Relaxed point defects in BiSb3Te6 (R3m)

Each is one defect in a periodic cell, named by the atoms that it adds and removes. Nearby atoms may have rearranged, and its site needn't be the most stable one. Unless it was free, the lattice is the bulk crystal's, which may come from another functional.

Hf in place of one Sb atom (Bi7HfSb20Te42, atomic moments summing to 0.5 μB), relaxed in r2SCAN+rVV10:
70
Lattice="-8.6208 -7.4658 0 2.1552 -11.1987 0 0 -2.4886 20.7558" pbc="T T T"
Te -6.482 -6.224 1.746
Te -6.479 -13.689 1.752
Te -2.167 -13.685 1.758
Te -4.332 -9.95 1.762
Te -0.018 -9.956 1.759
Te -2.174 -6.219 1.759
Te -0.017 -2.489 1.752
Te -6.436 -16.178 4.695
Te -4.29 -12.429 4.729
Te 0.021 -12.439 4.728
Te -6.46 -8.717 4.733
Te -2.142 -8.707 4.723
Te -4.294 -4.961 4.725
Te 0.02 -4.963 4.727
Sb -6.503 -18.658 6.388
Sb -4.303 -14.937 6.382
Sb -2.22 -11.239 6.386
Sb -6.513 -11.116 6.402
Sb -4.262 -7.462 6.397
Sb 0.004 -7.454 6.373
Sb -2.157 -3.72 6.44
Te -4.421 -17.362 8.445
Te -2.159 -13.681 8.379
Te -4.316 -9.936 8.392
Te 0.102 -9.893 8.441
Te -2.146 -6.228 8.366
Te 0.002 -2.484 8.382
Te -6.462 -13.815 8.454
Hf -6.485 -16.174 10.197
Sb -0.019 -12.427 10.339
Sb -6.448 -8.705 10.334
Sb -2.155 -8.73 10.349
Sb -4.283 -4.99 10.312
Sb 0.02 -4.963 10.348
Sb -4.312 -12.456 10.359
Te -6.485 -18.503 11.897
Te -4.435 -15.006 11.888
Te 0.12 -7.538 11.917
Te -6.484 -11.178 12.029
Te -2.179 -11.22 12.036
Te -4.302 -7.482 12.019
Te -2.168 -3.737 12.002
Te -4.29 -17.423 15
Te -6.449 -13.693 14.998
Te -2.137 -13.701 15.001
Te -4.285 -9.96 15.004
Te 0.028 -9.958 14.997
Te -2.126 -6.227 14.995
Te 0.024 -2.487 15.002
Sb -6.459 -16.175 16.687
Sb -2.146 -16.18 16.686
Sb -4.307 -12.446 16.682
Sb 0.001 -12.444 16.677
Sb -6.457 -8.711 16.686
Sb -2.138 -8.712 16.683
Sb 0.004 -4.974 16.682
Te -6.464 -18.661 18.659
Te -4.311 -14.928 18.657
Te -0.007 -14.927 18.657
Te -6.466 -11.199 18.657
Te -2.158 -11.195 18.656
Te -4.309 -7.468 18.657
Te -0.002 -7.467 18.663
Bi -4.305 -17.428 20.727
Bi -6.468 -13.699 20.736
Bi -2.162 -13.699 20.737
Bi -4.311 -9.964 20.727
Bi -0.002 -9.971 20.734
Bi -2.155 -6.235 20.733
Bi -0.002 -2.501 20.724

Hf in place of one Sb atom (Bi7HfSb20Te42, charge +1), relaxed in HSE06:
70
Lattice="-8.6208 -7.4658 0 2.1552 -11.1987 0 0 -2.4886 20.7558" pbc="T T T"
Te -6.487 -13.69 1.72
Te -2.164 -13.699 1.689
Te -4.335 -9.952 1.684
Te -0.019 -9.96 1.673
Te -6.477 -6.21 1.68
Te -2.166 -6.241 1.679
Te -0.006 -2.478 1.673
Te -6.441 -16.177 4.771
Te -4.288 -12.446 4.773
Te 0.026 -12.446 4.774
Te -6.446 -8.707 4.776
Te -2.131 -8.711 4.772
Te -4.282 -4.984 4.776
Te 0.029 -4.978 4.783
Sb -6.464 -18.649 6.433
Sb -4.308 -14.922 6.432
Sb -6.463 -11.184 6.439
Sb -2.155 -11.185 6.432
Sb -4.31 -7.454 6.432
Sb 0.002 -7.458 6.437
Sb -2.151 -3.724 6.438
Te -4.306 -17.417 8.364
Te -6.466 -13.685 8.366
Te -2.153 -13.685 8.37
Te -4.308 -9.952 8.37
Te -0.001 -9.951 8.369
Te -2.156 -6.22 8.366
Te 0.003 -2.486 8.371
Sb -6.464 -16.188 10.305
Sb -4.305 -12.453 10.308
Sb 0.002 -12.454 10.309
Sb -6.465 -8.718 10.314
Sb -2.156 -8.72 10.304
Sb -4.315 -4.988 10.309
Sb 0.003 -4.993 10.303
Te -6.487 -11.189 11.942
Te -2.179 -11.194 11.947
Te -6.486 -18.659 11.958
Te -4.33 -14.924 11.956
Te -4.327 -7.463 11.958
Te -0.018 -7.463 11.955
Te -2.177 -3.729 11.964
Te -2.126 -13.679 15.017
Te -2.152 -6.21 15.036
Te 0.01 -2.498 15.03
Te -4.295 -9.945 15.058
Te -4.43 -17.351 15.153
Te -6.445 -13.85 15.174
Te 0.14 -9.893 15.186
Sb -2.143 -16.164 16.665
Sb -4.277 -12.456 16.672
Sb 0.006 -12.439 16.668
Sb -6.482 -8.718 16.674
Sb -2.162 -8.708 16.687
Sb 0.011 -4.976 16.675
Hf -6.441 -16.18 16.884
Te -6.473 -18.55 18.554
Te -4.407 -14.963 18.553
Te 0 -14.95 18.62
Te -6.466 -11.194 18.624
Te -2.155 -11.206 18.635
Te -4.315 -7.461 18.636
Te 0.106 -7.51 18.554
Bi -4.313 -17.431 20.74
Bi -6.451 -13.708 20.741
Bi -2.126 -13.668 20.732
Bi -8.583 -10.014 20.707
Bi -4.307 -9.973 20.668
Bi -0.006 -9.965 20.733
Bi -2.199 -6.24 20.72

Hf in place of one Sb atom (Bi7HfSb20Te42, atomic moments summing to 0.5 μB), relaxed in HSE06:
70
Lattice="-8.6208 -7.4658 0 2.1552 -11.1987 0 0 -2.4886 20.7558" pbc="T T T"
Te -6.488 -13.687 1.714
Te -2.16 -13.696 1.688
Te -4.33 -9.953 1.686
Te -0.012 -9.971 1.682
Te -6.482 -6.227 1.68
Te -2.17 -6.237 1.681
Te -0.001 -2.473 1.683
Te -6.442 -16.174 4.775
Te -4.286 -12.445 4.771
Te 0.028 -12.445 4.77
Te -6.439 -8.704 4.774
Te -2.133 -8.711 4.772
Te -4.285 -4.981 4.772
Te 0.024 -4.977 4.782
Sb -6.462 -18.652 6.426
Sb -4.308 -14.92 6.43
Sb -6.467 -11.189 6.435
Sb -2.153 -11.19 6.425
Sb -4.313 -7.454 6.43
Sb -0.002 -7.462 6.437
Sb -2.154 -3.726 6.435
Te -4.31 -17.418 8.36
Te -6.468 -13.683 8.362
Te -2.155 -13.687 8.365
Te -4.307 -9.954 8.362
Te -0.001 -9.954 8.363
Te -2.154 -6.212 8.362
Te 0.001 -2.487 8.365
Sb -6.463 -16.182 10.297
Sb 0.009 -12.451 10.299
Sb -4.303 -12.447 10.303
Sb -6.458 -8.718 10.303
Sb -2.154 -8.717 10.294
Sb -4.314 -4.984 10.301
Sb 0.003 -4.988 10.299
Te -6.487 -11.192 11.945
Te -2.176 -11.189 11.947
Te -6.483 -18.66 11.953
Te -4.336 -14.927 11.955
Te -4.331 -7.463 11.955
Te -0.023 -7.465 11.953
Te -2.181 -3.728 11.957
Te -2.121 -13.674 15.038
Te 0.019 -2.505 15.047
Te -4.291 -9.949 15.072
Te -2.162 -6.207 15.054
Te -4.439 -17.346 15.172
Te -6.449 -13.865 15.185
Te 0.134 -9.873 15.198
Sb -2.148 -16.164 16.676
Sb -4.28 -12.467 16.681
Sb 0.013 -12.429 16.668
Sb -6.477 -8.724 16.68
Sb -2.178 -8.705 16.708
Sb -0.006 -4.987 16.685
Hf -6.448 -16.18 16.894
Te -6.467 -18.55 18.559
Te -4.404 -14.972 18.565
Te -0.002 -14.948 18.617
Te -6.469 -11.2 18.624
Te -2.157 -11.209 18.63
Te -4.313 -7.457 18.645
Te 0.101 -7.514 18.563
Bi -4.31 -17.435 20.729
Bi -6.439 -13.697 20.724
Bi -2.109 -13.661 20.719
Bi -8.583 -10.024 20.694
Bi -4.309 -9.973 20.66
Bi -0.003 -9.962 20.725
Bi -2.186 -6.235 20.711

Cl in place of one Te atom (Bi7ClSb21Te41, charge +1), relaxed in r2SCAN+rVV10:
70
Lattice="-8.6208 -7.4658 0 2.1552 -11.1987 0 0 -2.4886 20.7558" pbc="T T T"
Bi -2.166 -11.219 0.027
Bi 2.143 -11.197 0.038
Bi -2.14 -3.737 0.022
Bi -4.318 -7.476 0.068
Cl -6.488 -13.67 1.323
Te -2.195 -13.711 1.747
Te -4.361 -9.996 1.767
Te -0.027 -9.911 1.759
Te -6.505 -6.17 1.769
Te -2.121 -6.223 1.765
Te 0.022 -2.502 1.766
Te -6.45 -16.148 4.72
Te -4.317 -12.462 4.718
Te 0.018 -12.442 4.723
Te -6.446 -8.705 4.735
Te -2.146 -8.715 4.737
Te -4.293 -4.98 4.733
Te 0.047 -4.995 4.715
Sb -6.471 -18.641 6.41
Sb -4.314 -14.923 6.432
Sb -6.464 -11.194 6.417
Sb -2.168 -11.195 6.412
Sb -4.309 -7.453 6.425
Sb 0.005 -7.456 6.429
Sb -2.142 -3.728 6.415
Te -4.312 -17.422 8.401
Te -6.469 -13.685 8.397
Te -2.149 -13.688 8.396
Te -4.311 -9.955 8.396
Te -0.003 -9.955 8.391
Te -2.157 -6.218 8.398
Te -0.002 -2.485 8.395
Sb 0.007 -12.459 10.348
Sb -4.309 -4.987 10.349
Sb -6.46 -16.188 10.351
Sb -4.308 -12.448 10.361
Sb -6.466 -8.724 10.353
Sb -2.159 -8.726 10.351
Sb -0.005 -4.995 10.361
Te -4.328 -14.927 12.049
Te -4.325 -7.462 12.045
Te -6.48 -18.66 12.052
Te -6.486 -11.197 12.052
Te -2.171 -11.196 12.056
Te -0.019 -7.464 12.051
Te -2.175 -3.724 12.053
Te -4.3 -9.956 14.947
Te -4.287 -17.412 14.967
Te -6.451 -13.69 14.978
Te -2.16 -13.695 14.993
Te 0.025 -9.953 14.965
Te -2.137 -6.207 14.989
Te -0.003 -2.477 14.974
Sb -4.357 -12.465 16.607
Sb -6.466 -8.651 16.584
Sb -2.108 -8.729 16.593
Sb -6.465 -16.169 16.688
Sb -2.138 -16.149 16.697
Sb 0.011 -12.455 16.678
Sb -0.032 -4.96 16.69
Te -6.471 -18.681 18.625
Te -4.304 -14.914 18.629
Te -0.006 -14.915 18.638
Te -0.025 -7.452 18.615
Te -6.465 -11.208 18.718
Te -2.148 -11.165 18.71
Te -4.33 -7.469 18.701
Bi -4.237 -17.474 20.588
Bi -6.477 -13.598 20.604
Bi -0.078 -10.01 20.605

Cl in place of one Te atom (Bi7ClSb21Te41, charge -1), relaxed in r2SCAN+rVV10:
70
Lattice="-8.6208 -7.4658 0 2.1552 -11.1987 0 0 -2.4886 20.7558" pbc="T T T"
Bi -6.463 -11.15 0.051
Te -2.34 -13.752 1.663
Te -0.004 -9.951 1.696
Te -4.299 -9.886 1.727
Te -2.01 -6.258 1.681
Te -6.5 -6.242 1.691
Te -0.077 -2.499 1.738
Cl -6.385 -12.991 2.058
Te -6.434 -16.136 4.726
Te 0.007 -12.445 4.724
Te -6.438 -8.703 4.733
Te -2.121 -8.714 4.744
Te -4.274 -4.979 4.722
Te 0.021 -4.974 4.75
Te -4.252 -12.421 4.77
Sb -6.464 -18.637 6.399
Sb -4.287 -14.91 6.439
Sb -6.457 -11.177 6.436
Sb -2.153 -11.188 6.442
Sb -4.299 -7.44 6.428
Sb 0.013 -7.444 6.442
Sb -2.137 -3.73 6.419
Te -4.307 -17.413 8.4
Te -6.451 -13.675 8.405
Te -2.147 -13.68 8.418
Te -4.305 -9.942 8.409
Te 0.023 -9.933 8.42
Te -2.154 -6.209 8.408
Te 0.002 -2.47 8.4
Sb -6.47 -16.175 10.37
Sb -2.163 -16.173 10.375
Sb -4.293 -12.435 10.359
Sb 0.008 -12.44 10.366
Sb -6.461 -8.704 10.37
Sb -2.143 -8.704 10.376
Sb 0.013 -4.967 10.375
Te -6.483 -18.651 12.068
Te -4.334 -14.905 12.07
Te -6.471 -11.185 12.068
Te -2.169 -11.179 12.079
Te -4.326 -7.449 12.069
Te -0.019 -7.447 12.071
Te -2.172 -3.714 12.064
Te 0.025 -2.57 14.939
Te -4.311 -17.457 14.955
Te -6.47 -13.735 15.008
Te -2.18 -13.732 14.956
Te -4.244 -9.998 14.986
Te -0.024 -9.983 14.962
Te -2.124 -6.242 15.002
Sb -6.445 -8.762 16.544
Sb -6.517 -16.182 16.649
Sb -0.047 -12.494 16.575
Sb -2.16 -16.21 16.68
Sb 0.012 -5.035 16.688
Sb -4.266 -12.454 16.763
Sb -2.19 -8.685 16.777
Te -6.48 -18.796 18.517
Te -0.038 -14.952 18.631
Te -2.111 -11.215 18.632
Te -4.383 -7.466 18.623
Te -0.006 -7.491 18.645
Te -4.344 -14.967 18.652
Te -6.44 -11.255 18.711
Bi -4.737 -17.516 20.698
Bi -2.188 -13.761 20.718
Bi 0.392 -10.032 20.7
Bi -4.2 -9.927 20.73
Bi -2.254 -6.275 20.736
Bi -0.021 -2.571 20.738

Cl in place of one Te atom (Bi7ClSb21Te41, charge +1), relaxed in HSE06:
70
Lattice="-8.6208 -7.4658 0 2.1552 -11.1987 0 0 -2.4886 20.7558" pbc="T T T"
Bi -2.172 -11.223 0.009
Bi 2.143 -11.195 0.019
Bi -4.32 -7.478 0.042
Bi -2.138 -3.741 0.007
Cl -6.488 -13.669 1.265
Te -2.183 -13.712 1.698
Te -4.352 -9.978 1.717
Te -0.045 -9.919 1.707
Te -6.501 -6.187 1.717
Te -2.144 -6.224 1.715
Te 0.019 -2.484 1.717
Te -6.446 -16.166 4.803
Te -4.298 -12.449 4.8
Te 0.021 -12.443 4.787
Te -6.444 -8.704 4.793
Te -2.138 -8.711 4.793
Te -4.291 -4.979 4.798
Te 0.029 -4.981 4.796
Sb -6.473 -18.65 6.446
Sb -6.466 -11.192 6.442
Sb -2.161 -11.184 6.446
Sb -4.315 -14.919 6.459
Sb -4.307 -7.454 6.451
Sb 0.007 -7.453 6.456
Sb -2.151 -3.723 6.451
Te -4.312 -17.421 8.398
Te -6.468 -13.685 8.391
Te -2.151 -13.687 8.394
Te -4.31 -9.954 8.398
Te -0.004 -9.953 8.391
Te -2.157 -6.217 8.397
Te -0.003 -2.481 8.395
Sb -6.462 -16.19 10.318
Sb -4.307 -12.452 10.334
Sb 0.006 -12.461 10.317
Sb -6.466 -8.724 10.325
Sb -2.159 -8.727 10.327
Sb -4.31 -4.99 10.321
Sb -0.002 -4.992 10.328
Te -6.488 -18.657 11.987
Te -4.335 -14.934 11.985
Te -6.487 -11.195 11.989
Te -2.179 -11.196 11.993
Te -4.332 -7.464 11.982
Te -0.021 -7.452 11.987
Te -2.174 -3.727 11.987
Te -4.286 -17.423 15.02
Te -6.434 -13.691 15.038
Te -2.153 -13.7 15.044
Te -4.3 -9.959 15.002
Te 0.026 -9.948 15.022
Te -2.132 -6.208 15.043
Te -0.004 -2.475 15.029
Sb -4.353 -12.478 16.622
Sb -2.1 -8.727 16.607
Sb -6.47 -8.649 16.596
Sb -6.462 -16.172 16.719
Sb -2.136 -16.147 16.717
Sb 0.018 -12.459 16.703
Sb -0.037 -4.964 16.716
Te -6.476 -18.679 18.616
Te -4.305 -14.921 18.62
Te -0.007 -14.917 18.615
Te -0.023 -7.449 18.604
Te -6.469 -11.222 18.717
Te -2.137 -11.156 18.706
Te -4.34 -7.46 18.699
Bi -4.223 -17.487 20.563
Bi -6.474 -13.581 20.579
Bi -0.096 -10.021 20.58

Cl in place of one Te atom (Bi7ClSb21Te41, charge -1), relaxed in HSE06:
70
Lattice="-8.6208 -7.4658 0 2.1552 -11.1987 0 0 -2.4886 20.7558" pbc="T T T"
Bi -6.465 -11.127 0.022
Te -2.334 -13.759 1.611
Te 0.004 -9.964 1.638
Te -6.507 -6.251 1.631
Te -2.02 -6.272 1.624
Te -4.297 -9.887 1.681
Te -0.079 -2.492 1.691
Cl -6.414 -12.951 2.011
Te -6.441 -16.152 4.811
Te -4.253 -12.419 4.826
Te 0.014 -12.443 4.79
Te -6.444 -8.695 4.8
Te -2.123 -8.709 4.805
Te -4.277 -4.974 4.799
Te 0.016 -4.965 4.811
Sb -6.469 -18.641 6.437
Sb -2.137 -3.728 6.448
Sb -4.291 -14.906 6.465
Sb -6.458 -11.172 6.464
Sb -2.155 -11.186 6.463
Sb -4.3 -7.44 6.456
Sb 0.009 -7.442 6.468
Te -4.307 -17.412 8.397
Te -6.45 -13.674 8.402
Te -2.151 -13.678 8.415
Te -4.305 -9.943 8.406
Te 0.021 -9.932 8.418
Te -2.155 -6.209 8.404
Te 0.002 -2.471 8.4
Sb -6.47 -16.18 10.342
Sb -4.29 -12.438 10.34
Sb 0.009 -12.44 10.341
Sb -6.46 -8.71 10.34
Sb -2.139 -8.707 10.348
Sb -4.31 -4.979 10.347
Sb 0.014 -4.972 10.347
Te -6.478 -18.653 12.007
Te -4.324 -14.911 12.003
Te -6.475 -11.185 12.003
Te -2.164 -11.177 12.017
Te -4.326 -7.455 12.001
Te -0.017 -7.447 12.009
Te -2.165 -3.714 12.003
Te -4.305 -17.458 15.017
Te -2.185 -13.723 15.023
Te -0.023 -9.985 15.028
Te 0.032 -2.567 14.999
Te -6.478 -13.732 15.075
Te -4.254 -9.99 15.052
Te -2.124 -6.234 15.073
Sb -0.048 -12.491 16.596
Sb -6.444 -8.757 16.558
Sb -6.525 -16.182 16.668
Sb -2.158 -16.208 16.706
Sb 0.02 -5.034 16.716
Sb -4.263 -12.448 16.795
Sb -2.191 -8.68 16.801
Te -6.481 -18.797 18.512
Te -4.344 -14.963 18.639
Te -0.041 -14.952 18.62
Te -2.11 -11.218 18.615
Te -4.367 -7.469 18.605
Te 0.002 -7.49 18.633
Te -6.437 -11.248 18.695
Bi -4.732 -17.538 20.668
Bi -2.189 -13.769 20.692
Bi 0.4 -10.055 20.673
Bi -4.198 -9.933 20.711
Bi -2.256 -6.281 20.715
Bi -0.022 -2.574 20.71

Cl in place of one Te atom (Bi7ClSb21Te41, atomic moments summing to 0.5 μB), relaxed in HSE06:
70
Lattice="-8.6208 -7.4658 0 2.1552 -11.1987 0 0 -2.4886 20.7558" pbc="T T T"
Bi 2.141 -11.199 -0.001
Bi -4.323 -7.483 0.036
Cl -6.501 -13.686 1.258
Te -2.182 -13.722 1.672
Te -4.365 -9.999 1.697
Te -0.044 -9.927 1.685
Te -6.504 -6.188 1.696
Te -2.142 -6.232 1.692
Te 0.01 -2.498 1.696
Te -6.433 -16.16 4.831
Te -4.293 -12.447 4.832
Te 0.027 -12.439 4.822
Te -6.439 -8.701 4.83
Te -2.125 -8.708 4.827
Te -4.28 -4.967 4.831
Te 0.045 -4.981 4.826
Sb -6.466 -18.642 6.47
Sb -4.305 -14.912 6.493
Sb -6.462 -11.184 6.482
Sb -2.157 -11.188 6.474
Sb -4.302 -7.452 6.477
Sb 0.009 -7.457 6.482
Sb -2.144 -3.724 6.47
Te -4.305 -17.421 8.423
Te -6.458 -13.677 8.423
Te -2.144 -13.679 8.422
Te -4.3 -9.943 8.423
Te 0.006 -9.948 8.419
Te -2.152 -6.214 8.422
Te 0.004 -2.478 8.424
Sb -6.455 -16.178 10.344
Sb -4.299 -4.977 10.348
Sb -4.301 -12.443 10.364
Sb 0.011 -12.444 10.357
Sb -6.458 -8.715 10.35
Sb -2.149 -8.71 10.359
Sb 0.008 -4.98 10.357
Te -6.479 -18.651 12.008
Te -4.326 -14.925 12.006
Te -6.483 -11.194 12.012
Te -2.171 -11.188 12.022
Te -4.324 -7.456 12.006
Te -0.014 -7.451 12.01
Te -2.171 -3.72 12.009
Te -4.287 -17.424 15.048
Te -4.296 -9.952 15.027
Te 0.027 -9.966 15.044
Te -0.003 -2.475 15.046
Te -6.435 -13.694 15.057
Te -2.156 -13.703 15.064
Te -2.13 -6.218 15.057
Sb -4.345 -12.479 16.631
Sb -6.484 -8.681 16.616
Sb -2.12 -8.735 16.617
Sb -6.471 -16.19 16.707
Sb -2.145 -16.167 16.713
Sb 0.004 -12.464 16.708
Sb -0.026 -4.972 16.704
Te -6.474 -18.693 18.614
Te -4.305 -14.922 18.618
Te -0.009 -14.932 18.631
Te -0.028 -7.459 18.601
Te -6.466 -11.223 18.708
Te -2.147 -11.172 18.698
Te -4.338 -7.483 18.689
Bi -4.221 -17.48 20.561
Bi -6.479 -13.598 20.587
Bi -0.096 -10.022 20.578
Bi -2.172 -13.72 20.74
Bi -2.129 -6.237 20.732

Mo in place of one Sb atom (Bi7MoSb20Te42, charge +3), loosely relaxed in r2SCAN+rVV10:
70
Lattice="-8.6208 -7.4658 0 2.1552 -11.1987 0 0 -2.4886 20.7558" pbc="T T T"
Te -6.485 -13.709 1.745
Te -2.18 -6.225 1.743
Te -2.174 -13.673 1.755
Te 0 -9.953 1.769
Te -4.339 -9.944 1.762
Te -6.496 -6.242 1.765
Te -0.014 -2.474 1.774
Te -4.313 -12.432 4.74
Te -2.197 -8.678 4.723
Te 0.013 -5.004 4.7
Te -4.287 -4.928 4.676
Te -6.435 -16.435 4.94
Te 0.23 -12.319 4.931
Te -6.674 -8.606 4.949
Sb -4.249 -14.931 6.391
Sb -6.518 -11.249 6.419
Sb -2.183 -11.165 6.434
Sb -0.016 -7.474 6.409
Sb -4.294 -7.404 6.396
Sb -2.137 -3.724 6.364
Mo -6.437 -18.668 6.502
Te -4.506 -17.516 8.208
Te 0.177 -10.039 8.208
Te -0.008 -2.271 8.195
Te -2.143 -13.7 8.35
Te -2.144 -6.253 8.331
Te -6.466 -13.705 8.355
Te -4.307 -9.958 8.352
Sb -4.305 -12.461 10.302
Sb -0.013 -12.436 10.348
Sb -6.501 -8.707 10.346
Sb -2.211 -8.734 10.346
Sb -6.476 -16.213 10.382
Sb -2.132 -16.147 10.371
Sb 0.073 -5.042 10.355
Te -4.36 -14.936 12.035
Te -6.468 -11.177 12.022
Te -2.16 -11.227 12.032
Te -4.342 -7.47 12.026
Te -0.017 -7.461 12.03
Te -2.172 -3.739 11.992
Te -6.497 -18.68 12.078
Te -4.298 -17.426 14.973
Te -6.454 -13.685 14.967
Te -2.139 -13.699 14.961
Te -4.277 -9.952 14.974
Te 0.023 -9.948 14.991
Te -2.144 -6.23 14.959
Te 0.033 -2.498 14.981
Sb -6.463 -16.167 16.676
Sb -2.148 -16.169 16.655
Sb -4.304 -12.438 16.651
Sb 0.004 -12.445 16.667
Sb -6.456 -8.709 16.667
Sb -2.146 -8.701 16.68
Sb 0.014 -4.978 16.656
Te -6.474 -18.663 18.618
Te -4.301 -14.931 18.641
Te -0.006 -14.931 18.628
Te -6.465 -11.204 18.617
Te -2.161 -11.205 18.614
Te -4.296 -7.464 18.632
Te 0.006 -7.462 18.633
Bi -4.314 -17.434 20.741
Bi -6.472 -13.701 20.745
Bi -2.163 -13.689 20.74
Bi -4.328 -9.963 20.724
Bi -0.007 -9.969 20.723
Bi -2.166 -6.225 20.743
Bi -0.015 -2.504 20.726

Mo in place of one Sb atom (Bi7MoSb20Te42, charge +1, atomic moments summing to 1.8 μB), loosely relaxed in r2SCAN+rVV10:
70
Lattice="-8.6208 -7.4658 0 2.1552 -11.1987 0 0 -2.4886 20.7558" pbc="T T T"
Te -6.489 -13.706 1.745
Te -2.165 -13.685 1.747
Te -6.494 -6.223 1.75
Te -2.176 -6.23 1.741
Te -4.345 -9.952 1.765
Te -0.006 -9.957 1.762
Te -0.016 -2.474 1.762
Te -4.291 -12.468 4.708
Te -2.168 -8.723 4.703
Te -4.281 -4.955 4.688
Te 0.019 -4.98 4.695
Te -6.43 -16.388 4.915
Te 0.197 -12.354 4.905
Te -6.631 -8.604 4.885
Sb -4.269 -14.935 6.404
Sb -6.48 -11.194 6.394
Sb -2.155 -11.197 6.406
Sb -0.003 -7.47 6.397
Sb -4.308 -7.444 6.385
Sb -2.131 -3.737 6.389
Mo -6.459 -18.658 6.562
Te -4.449 -17.514 8.256
Te 0.123 -10.021 8.272
Te 0 -2.338 8.253
Te -6.472 -13.703 8.374
Te -2.155 -13.688 8.378
Te -4.319 -9.95 8.367
Te -2.147 -6.23 8.374
Sb -6.456 -16.191 10.334
Sb -4.323 -12.45 10.314
Sb -0.015 -12.434 10.336
Sb -6.494 -8.711 10.344
Sb -2.213 -8.712 10.333
Sb 0.028 -5.031 10.339
Sb -2.123 -16.139 10.377
Te -4.332 -14.926 12.035
Te -6.501 -11.177 12.032
Te -2.172 -11.202 12.017
Te -4.334 -7.467 12.031
Te -0.023 -7.466 11.998
Te -2.19 -3.743 12.023
Te -6.509 -18.666 12.053
Te -4.295 -17.424 14.968
Te -6.458 -13.688 14.963
Te -2.14 -13.69 14.973
Te -4.28 -9.955 14.979
Te 0.021 -9.957 14.989
Te -2.137 -6.229 14.969
Te 0.023 -2.498 14.98
Sb -6.458 -16.169 16.669
Sb -2.146 -16.172 16.657
Sb -4.311 -12.439 16.657
Sb 0.004 -12.442 16.666
Sb -6.453 -8.706 16.663
Sb -2.142 -8.708 16.676
Sb 0.008 -4.974 16.656
Te -6.466 -18.66 18.624
Te -4.308 -14.929 18.635
Te -0.009 -14.935 18.631
Te -6.471 -11.195 18.626
Te -2.167 -11.205 18.622
Te -4.306 -7.466 18.636
Te 0.004 -7.467 18.637
Bi -4.308 -17.434 20.726
Bi -6.472 -13.701 20.74
Bi -2.162 -13.693 20.739
Bi -4.326 -9.964 20.726
Bi -0.005 -9.973 20.718
Bi -2.153 -6.229 20.735
Bi -0.008 -2.502 20.723

Mo in place of one Sb atom (Bi7MoSb20Te42, charge -1, atomic moments summing to 2 μB), loosely relaxed in r2SCAN+rVV10:
70
Lattice="-8.6208 -7.4658 0 2.1552 -11.1987 0 0 -2.4886 20.7558" pbc="T T T"
Te -6.485 -13.704 1.747
Te -2.158 -13.678 1.75
Te -2.176 -6.223 1.739
Te -0.015 -9.963 1.753
Te -4.348 -9.948 1.764
Te -6.494 -6.222 1.753
Te -0.017 -2.484 1.754
Te -4.303 -12.448 4.716
Te -2.171 -8.714 4.722
Te 0.021 -4.987 4.72
Te -4.29 -4.946 4.709
Te -6.453 -16.41 4.901
Te 0.198 -12.338 4.903
Te -6.644 -8.597 4.891
Sb -4.316 -14.957 6.4
Sb -6.488 -11.189 6.4
Sb -2.174 -11.206 6.414
Sb -0.005 -7.47 6.399
Sb -4.317 -7.439 6.388
Sb -2.152 -3.691 6.401
Mo -6.459 -18.666 6.582
Te -4.438 -17.503 8.274
Te 0.109 -10.026 8.284
Te 0.01 -2.34 8.277
Te -6.476 -13.69 8.366
Te -2.162 -13.693 8.368
Te -4.318 -9.946 8.384
Te -2.147 -6.229 8.378
Sb -6.428 -16.198 10.304
Sb -4.321 -12.449 10.314
Sb -0.013 -12.443 10.312
Sb -6.46 -8.724 10.313
Sb -2.178 -8.697 10.315
Sb 0.021 -5.046 10.323
Sb -4.257 -4.958 10.359
Te -6.51 -18.662 12.017
Te -4.336 -14.952 12.009
Te -6.496 -11.196 12.015
Te -2.164 -11.198 11.994
Te -4.315 -7.46 12.015
Te -0.002 -7.456 11.985
Te -2.188 -3.749 12.017
Te -4.289 -17.428 14.976
Te -6.448 -13.686 14.983
Te -2.147 -13.69 14.982
Te -4.281 -9.959 14.975
Te 0.02 -9.952 14.992
Te -2.131 -6.227 14.977
Te 0.014 -2.49 14.983
Sb -6.459 -16.175 16.674
Sb -2.149 -16.174 16.664
Sb -4.311 -12.434 16.663
Sb 0 -12.441 16.67
Sb -6.454 -8.707 16.661
Sb -2.145 -8.71 16.675
Sb 0.005 -4.975 16.66
Te -6.466 -18.665 18.635
Te -4.314 -14.935 18.639
Te -0.012 -14.928 18.639
Te -6.474 -11.198 18.639
Te -2.167 -11.19 18.641
Te -4.315 -7.465 18.641
Te -0.002 -7.468 18.641
Bi -4.303 -17.433 20.733
Bi -6.464 -13.701 20.734
Bi -2.159 -13.693 20.731
Bi -4.323 -9.965 20.725
Bi -0.001 -9.975 20.723
Bi -2.144 -6.23 20.722
Bi 0 -2.503 20.723
